Relaxed surfaces of CdVO3 (P21/c)

Miller indices refer to the conventional cell with roughly a = 5.3 Å, b = 5.4 Å, c = 9.1 Å, beta = 124.7°. A slab's termination, or an adsorbate's site, needn't be the most stable one. Unless it was free, the lattice is the bulk crystal's, which may come from another functional.

A (10-1) slab (8 Cd, 24 O and 8 V atoms, net moment 8 μB), relaxed in r2SCAN+U with the first 16 atoms held:
40
Lattice="5.3955 0 0 0 7.4879 0 0 0 24.7178" pbc="T T F"
O 2.805 1.844 9.332
Cd 0.223 5.631 9.739
V 2.698 0.03 9.798
V 2.698 3.774 9.798
Cd 5.173 1.917 9.856
O 2.591 5.704 10.264
O 1.072 0.37 10.925
O 1.101 3.425 10.87
O 3.77 3.464 11.305
O 3.799 0.409 11.361
O 5.288 5.618 11.967
V 0 0.06 12.432
Cd 2.475 1.916 12.374
V 0 3.804 12.432
Cd 2.921 5.691 12.491
O 0.107 1.99 12.898
O 3.885 0.136 6.194
O 3.582 3.674 6.254
O 0.187 5.504 6.662
Cd 2.609 5.568 6.9
Cd 2.563 1.845 7.062
O 0.288 2.013 7.197
V 5.131 3.741 7.177
V 5.25 7.311 7.165
O 1.668 7.259 8.015
O 1.692 4.082 8.361
O 4.399 4.047 8.812
O 4.425 7.259 8.805
O 1.726 4.064 13.425
O 1.702 7.275 13.417
O 4.391 7.239 13.87
O 4.363 4.062 14.213
O 2.988 1.818 15.034
V 2.431 0.095 15.054
V 2.551 4.016 15.065
Cd 5.26 1.989 15.167
Cd 5.306 5.752 15.328
O 2.885 5.816 15.571
O 0.884 0.158 15.977
O 1.187 3.695 16.035

A (10-1) slab (8 Cd, 24 O and 8 V atoms, net moment 8 μB), relaxed in r2SCAN+U with the first 12 atoms held:
40
Lattice="5.3955 0 0 0 7.4879 0 0 0 24.7178" pbc="T T F"
O 3.885 0.136 6.188
O 3.582 3.674 6.248
O 0.187 5.504 6.657
Cd 2.609 5.568 6.895
Cd 2.563 1.845 7.057
O 0.288 2.013 7.191
V 5.131 3.741 7.172
V 5.25 7.311 7.16
O 1.668 7.259 8.01
O 1.692 4.082 8.356
O 4.399 4.047 8.807
O 4.425 7.259 8.8
O 2.837 1.859 9.318
V 2.695 0.035 9.784
Cd 5.207 1.881 9.795
V 2.661 3.741 9.771
Cd 0.226 5.642 9.816
O 2.588 5.728 10.177
O 1.05 0.322 10.834
O 1.081 3.406 10.873
O 3.769 0.436 11.349
O 3.775 3.483 11.38
O 5.262 5.572 12.067
V 0.043 3.78 12.435
Cd 2.935 5.679 12.394
V 5.341 0.085 12.46
Cd 2.542 1.937 12.465
O 0.167 1.973 12.909
O 1.759 4.091 13.44
O 1.68 7.242 13.369
O 4.349 7.259 13.856
O 4.426 3.998 14.354
V 2.423 0.056 15.001
O 2.961 1.801 14.971
V 2.586 3.982 15.07
Cd 5.279 2.008 15.212
Cd 5.31 5.756 15.343
O 2.898 5.845 15.552
O 0.857 0.158 15.937
O 1.29 3.688 16.114

A (10-1) slab with H added as an adsorbate (8 Cd, 1 H, 24 O and 8 V atoms, net moment 9 μB), relaxed in r2SCAN+U with the first 12 atoms held:
41
Lattice="5.3955 0 0 0 7.4879 0 0 0 24.7178" pbc="T T F"
O 3.885 0.136 6.188
O 3.582 3.674 6.248
O 0.187 5.504 6.657
Cd 2.609 5.568 6.895
Cd 2.563 1.845 7.057
O 0.288 2.013 7.191
V 5.131 3.741 7.172
V 5.25 7.311 7.16
O 1.668 7.259 8.01
O 1.692 4.082 8.356
O 4.399 4.047 8.807
O 4.425 7.259 8.8
O 2.9 1.885 9.339
V 2.666 3.749 9.733
V 2.691 0.007 9.777
Cd 5.201 1.844 9.772
Cd 0.229 5.635 9.843
O 2.539 5.635 10.262
O 1.077 3.343 10.871
O 1.069 0.344 10.988
O 3.842 3.447 11.427
O 3.805 0.33 11.512
O 5.323 5.571 12.155
Cd 2.468 1.907 12.263
V 0.034 3.744 12.407
Cd 2.955 5.664 12.395
V 5.358 0.055 12.52
O 0.216 1.987 13.047
O 1.837 4.02 13.427
O 1.791 7.19 13.584
O 4.461 7.285 14.083
O 4.42 4.134 14.426
V 2.635 0.121 15.047
V 2.706 3.693 14.96
O 3.102 1.909 15.187
Cd 0.07 2.057 15.285
Cd 0.113 5.808 15.474
O 1.113 0.281 16.053
O 1.462 4.062 16.108
O 3.348 6.274 16.199
H 2.82 6.074 16.977

A (10-1) slab with H added as an adsorbate (8 Cd, 1 H, 24 O and 8 V atoms, net moment 9 μB), relaxed in r2SCAN+U with the first 12 atoms held:
41
Lattice="5.3955 0 0 0 7.4879 0 0 0 24.7178" pbc="T T F"
O 3.885 0.136 6.188
O 3.582 3.674 6.248
O 0.187 5.504 6.657
Cd 2.609 5.568 6.895
Cd 2.563 1.845 7.057
O 0.288 2.013 7.191
V 5.131 3.741 7.172
V 5.25 7.311 7.16
O 1.668 7.259 8.01
O 1.692 4.082 8.356
O 4.399 4.047 8.807
O 4.425 7.259 8.8
O 2.906 1.864 9.302
Cd 5.215 1.883 9.735
V 2.676 0.058 9.796
V 2.68 3.766 9.759
Cd 0.224 5.654 9.827
O 2.558 5.711 10.202
O 1.068 0.384 10.803
O 1.088 3.371 10.867
O 3.737 0.375 11.399
O 3.765 3.48 11.387
O 5.271 5.557 12.108
V 5.333 0.074 12.409
Cd 2.497 1.947 12.443
V 0.047 3.752 12.379
Cd 2.907 5.65 12.414
O 0.085 2.011 12.965
O 1.616 7.266 13.413
O 1.742 4.074 13.517
O 4.279 7.14 14.017
O 4.403 4.06 14.655
V 2.668 0.023 14.87
O 2.951 1.802 14.986
Cd 5.325 2.129 15.219
V 2.583 3.912 15.167
Cd 0.213 5.751 15.195
O 2.542 5.855 15.609
O 0.795 0.318 16.06
O 1.435 3.536 16.335
H 1.058 0.401 16.983

A (10-1) slab with H added as an adsorbate (8 Cd, 1 H, 24 O and 8 V atoms, net moment 9 μB), relaxed in r2SCAN+U with the first 12 atoms held:
41
Lattice="5.3955 0 0 0 7.4879 0 0 0 24.7178" pbc="T T F"
O 3.885 0.136 6.188
O 3.582 3.674 6.248
O 0.187 5.504 6.657
Cd 2.609 5.568 6.895
Cd 2.563 1.845 7.057
O 0.288 2.013 7.191
V 5.131 3.741 7.172
V 5.25 7.311 7.16
O 1.668 7.259 8.01
O 1.692 4.082 8.356
O 4.399 4.047 8.807
O 4.425 7.259 8.8
O 2.89 1.866 9.316
V 2.665 0.059 9.766
Cd 5.196 1.89 9.791
V 2.657 3.782 9.761
Cd 0.191 5.646 9.878
O 2.559 5.711 10.189
O 1.08 0.364 10.827
O 1.062 3.412 10.868
O 3.76 0.375 11.388
O 3.755 3.476 11.406
O 5.237 5.592 12.159
Cd 2.411 1.923 12.283
Cd 2.893 5.764 12.376
V 5.32 0.089 12.48
V 5.373 3.772 12.451
O 0.165 2.013 12.963
O 1.742 4.186 13.479
O 1.703 7.386 13.485
O 4.294 7.275 14.046
O 4.336 3.868 14.445
V 2.586 4.119 15.068
V 2.508 7.334 15.085
Cd 5.338 1.84 15.256
Cd 5.303 5.695 15.339
O 2.965 5.736 15.849
O 3.217 1.412 15.851
O 0.941 7.471 16.016
O 1.415 3.399 16.074
H 2.636 1.838 16.499

A (10-1) slab with H added as an adsorbate (8 Cd, 1 H, 24 O and 8 V atoms, net moment 9 μB), relaxed in r2SCAN+U with the first 12 atoms held:
41
Lattice="5.3955 0 0 0 7.4879 0 0 0 24.7178" pbc="T T F"
O 3.885 0.136 6.188
O 3.582 3.674 6.248
O 0.187 5.504 6.657
Cd 2.609 5.568 6.895
Cd 2.563 1.845 7.057
O 0.288 2.013 7.191
V 5.131 3.741 7.172
V 5.25 7.311 7.16
O 1.668 7.259 8.01
O 1.692 4.082 8.356
O 4.399 4.047 8.807
O 4.425 7.259 8.8
O 2.854 1.856 9.319
V 2.703 0.029 9.784
Cd 5.205 1.897 9.808
V 2.646 3.743 9.772
Cd 0.233 5.634 9.797
O 2.583 5.73 10.192
O 1.078 0.362 10.863
O 1.091 3.409 10.875
O 3.782 0.42 11.37
O 3.76 3.478 11.383
O 5.301 5.614 12.013
Cd 2.451 1.921 12.366
Cd 2.914 5.654 12.422
V 5.344 0.073 12.458
V 5.356 3.811 12.465
O 0.184 1.972 12.926
O 1.72 7.264 13.432
O 1.664 4.119 13.517
O 4.376 7.279 13.906
O 4.359 4.086 14.097
V 2.636 3.893 15.024
V 2.459 0.008 15.082
O 2.956 1.848 15.167
Cd 5.244 1.903 15.161
Cd 5.311 5.729 15.312
O 2.901 5.787 15.634
O 0.893 0.127 16.001
O 0.851 3.732 16.167
H 1.019 3.659 17.111

A (10-1) slab with H added as an adsorbate (8 Cd, 1 H, 24 O and 8 V atoms, net moment 9 μB), relaxed in r2SCAN+U with the first 12 atoms held:
41
Lattice="5.3955 0 0 0 7.4879 0 0 0 24.7178" pbc="T T F"
O 3.885 0.136 6.188
O 3.582 3.674 6.248
O 0.187 5.504 6.657
Cd 2.609 5.568 6.895
Cd 2.563 1.845 7.057
O 0.288 2.013 7.191
V 5.131 3.741 7.172
V 5.25 7.311 7.16
O 1.668 7.259 8.01
O 1.692 4.082 8.356
O 4.399 4.047 8.807
O 4.425 7.259 8.8
O 2.897 1.863 9.305
Cd 5.217 1.873 9.722
V 2.674 0.059 9.807
V 2.683 3.764 9.756
Cd 0.223 5.66 9.826
O 2.555 5.712 10.205
O 1.06 0.383 10.808
O 1.091 3.365 10.862
O 3.727 0.378 11.403
O 3.767 3.481 11.381
O 5.252 5.551 12.113
V 5.324 0.079 12.419
V 0.061 3.748 12.35
Cd 2.897 5.651 12.425
Cd 2.514 1.953 12.475
O 0.059 2.031 12.985
O 1.605 7.27 13.414
O 1.73 4.074 13.516
O 4.262 7.155 14.029
O 4.372 4.08 14.815
V 2.648 0.026 14.877
O 2.901 1.83 14.929
Cd 5.305 2.146 15.239
V 2.549 3.895 15.189
Cd 0.18 5.781 15.25
O 2.483 5.87 15.599
O 0.769 0.345 16.09
O 1.437 3.529 16.386
H 1.034 0.443 17.01

A (10-1) slab with H added as an adsorbate (8 Cd, 1 H, 24 O and 8 V atoms, net moment 9 μB), relaxed in r2SCAN+U with the first 12 atoms held:
41
Lattice="5.3955 0 0 0 7.4879 0 0 0 24.7178" pbc="T T F"
O 3.885 0.136 6.188
O 3.582 3.674 6.248
O 0.187 5.504 6.657
Cd 2.609 5.568 6.895
Cd 2.563 1.845 7.057
O 0.288 2.013 7.191
V 5.131 3.741 7.172
V 5.25 7.311 7.16
O 1.668 7.259 8.01
O 1.692 4.082 8.356
O 4.399 4.047 8.807
O 4.425 7.259 8.8
O 2.859 1.858 9.329
V 2.71 0.037 9.774
Cd 5.198 1.937 9.792
V 2.633 3.75 9.782
Cd 0.207 5.599 9.834
O 2.552 5.741 10.173
O 1.054 0.367 10.848
O 1.103 3.386 10.869
O 3.752 0.42 11.393
O 3.749 3.516 11.422
O 5.247 5.652 12.039
V 5.392 0.083 12.356
Cd 2.482 1.972 12.425
Cd 2.932 5.628 12.383
V 0.001 3.79 12.505
O 0.176 1.918 12.952
O 1.65 7.188 13.417
O 1.707 4.141 13.574
O 4.344 7.182 13.965
O 4.446 4.034 14.55
V 2.728 0.009 14.84
O 2.965 1.809 14.913
Cd 0.263 5.743 15.116
Cd 5.38 2.094 15.177
V 2.627 3.914 15.159
O 2.676 5.855 15.597
O 0.852 0.274 16.035
O 1.466 3.536 16.316
H 1.095 0.33 16.964

A (10-1) slab (8 Cd, 24 O and 8 V atoms, net moment 8 μB), relaxed in r2SCAN+U with the first 12 atoms held:
40
Lattice="5.3955 0 0 0 7.4879 0 0 0 24.7178" pbc="T T F"
O 3.885 0.136 6.188
O 3.582 3.674 6.248
O 0.187 5.504 6.657
Cd 2.609 5.568 6.895
Cd 2.563 1.845 7.057
O 0.288 2.013 7.191
V 5.131 3.741 7.172
V 5.25 7.311 7.16
O 1.668 7.259 8.01
O 1.692 4.082 8.356
O 4.399 4.047 8.807
O 4.425 7.259 8.8
O 2.875 1.856 9.327
V 2.664 0.052 9.785
Cd 5.214 1.895 9.772
V 2.661 3.769 9.762
Cd 0.208 5.64 9.85
O 2.575 5.716 10.183
O 1.065 0.349 10.829
O 1.06 3.432 10.854
O 3.719 0.374 11.425
O 3.755 3.474 11.386
O 5.214 5.59 12.133
V 5.287 0.091 12.439
Cd 2.455 1.955 12.379
V 5.394 3.784 12.436
Cd 2.919 5.637 12.386
O 0.175 2.004 12.913
O 1.722 4.121 13.45
O 1.67 7.211 13.453
O 4.36 7.35 14.11
O 4.355 4.002 14.36
O 2.887 1.854 14.967
V 2.55 3.783 15.039
V 2.452 7.468 14.969
Cd 5.242 1.972 15.151
Cd 5.35 5.715 15.297
O 2.867 5.894 15.574
O 1.035 0.236 15.942
O 1.215 3.796 16.103
